Relaxed point defects in Mg2FeIr5B2 (P4/mbm)

Each is one defect in a periodic cell, named by the atoms that it adds and removes. Nearby atoms may have rearranged, and its site needn't be the most stable one. Unless it was free, the lattice is the bulk crystal's, which may come from another functional.

One Mg vacancy (B24Fe12Ir60Mg23), relaxed in r2SCAN:
119
Lattice="0 0 8.7562 9.3715 -9.3715 0 28.1216 -9.3642 0" pbc="T T T"
B 29.304 -15.229 0
B 26.943 -12.868 0
Mg 29.778 -12.393 0
Mg 15.708 -11.031 0
Mg 25.089 -11.015 0
B 22.214 -10.586 0
Fe 9.37 -9.368 0
Fe 18.747 -9.376 0
B 15.236 -8.193 0
B 24.6 -8.2 0
Mg 12.398 -7.72 0
Mg 21.784 -7.712 0
Mg 7.715 -6.341 0
Mg 17.095 -6.334 0
B 10.554 -5.84 0
Fe 4.69 -4.687 0
Fe 14.053 -4.682 0
B 8.217 -3.503 0
B 3.513 -1.173 0
Ir 22.774 -12.048 1.437
Ir 18.067 -11.372 1.447
Ir 20.752 -10.025 1.437
Ir 12.056 -5.361 1.447
Ir 9.378 -4.679 1.436
Ir 33.475 -16.061 1.461
Ir 30.801 -14.719 1.461
Ir 28.123 -14.049 1.459
Ir 25.446 -13.392 1.459
Ir 27.452 -11.37 1.461
Ir 11.381 -10.038 1.46
Ir 14.061 -9.367 1.46
Ir 23.43 -9.37 1.46
Ir 16.74 -8.693 1.46
Ir 26.111 -8.696 1.461
Ir 10.039 -7.362 1.46
Ir 19.408 -7.354 1.46
Ir 14.735 -6.688 1.46
Ir 6.696 -4.018 1.46
Ir 4.019 -2.676 1.46
Mg 20.401 -12.399 2.804
B 29.303 -15.233 2.92
Fe 23.425 -14.049 2.911
B 26.939 -12.869 2.92
Mg 29.777 -12.394 2.92
Mg 15.73 -11.02 2.917
Mg 25.066 -11.035 2.916
B 22.243 -10.557 2.907
Fe 9.37 -9.365 2.92
Fe 18.751 -9.376 2.911
B 15.237 -8.192 2.921
B 24.6 -8.2 2.918
Mg 12.408 -7.699 2.917
Mg 21.766 -7.734 2.916
Mg 7.73 -6.327 2.914
Mg 17.095 -6.334 2.918
B 10.553 -5.853 2.912
Fe 4.692 -4.687 2.92
B 8.204 -3.504 2.912
B 3.513 -1.172 2.919
Ir 33.475 -16.063 4.378
Ir 30.801 -14.722 4.378
Ir 28.12 -14.051 4.378
Ir 25.439 -13.393 4.378
Ir 22.746 -12.053 4.378
Ir 18.09 -11.376 4.378
Ir 27.449 -11.371 4.378
Ir 20.747 -10.053 4.378
Ir 11.381 -10.036 4.378
Ir 14.062 -9.367 4.378
Ir 23.424 -9.376 4.378
Ir 16.744 -8.695 4.378
Ir 26.108 -8.697 4.378
Ir 10.041 -7.353 4.378
Ir 19.407 -7.361 4.378
Ir 14.734 -6.685 4.378
Ir 12.052 -5.339 4.378
Ir 9.389 -4.668 4.378
Ir 6.704 -4.016 4.378
Ir 4.021 -2.676 4.378
B 29.303 -15.233 5.836
Fe 23.425 -14.049 5.845
B 26.939 -12.869 5.836
Mg 29.777 -12.394 5.837
Mg 15.73 -11.02 5.839
Mg 25.066 -11.035 5.84
B 22.243 -10.557 5.849
Fe 9.37 -9.365 5.836
Fe 18.751 -9.376 5.846
B 15.237 -8.192 5.836
B 24.6 -8.2 5.838
Mg 12.408 -7.699 5.839
Mg 21.766 -7.734 5.84
Mg 7.73 -6.327 5.842
Mg 17.095 -6.334 5.839
B 10.553 -5.853 5.844
Fe 4.692 -4.687 5.836
B 8.204 -3.504 5.844
B 3.513 -1.172 5.837
Mg 20.401 -12.399 5.952
Ir 33.475 -16.061 7.295
Ir 30.801 -14.719 7.295
Ir 28.123 -14.049 7.297
Ir 25.446 -13.392 7.297
Ir 22.774 -12.048 7.319
Ir 18.067 -11.372 7.309
Ir 27.452 -11.37 7.295
Ir 11.381 -10.038 7.296
Ir 20.752 -10.025 7.319
Ir 14.061 -9.367 7.296
Ir 23.43 -9.37 7.296
Ir 16.74 -8.693 7.297
Ir 26.111 -8.696 7.295
Ir 10.039 -7.362 7.296
Ir 19.408 -7.354 7.297
Ir 14.735 -6.688 7.296
Ir 12.056 -5.361 7.309
Ir 9.378 -4.679 7.32
Ir 6.696 -4.018 7.296
Ir 4.019 -2.676 7.296
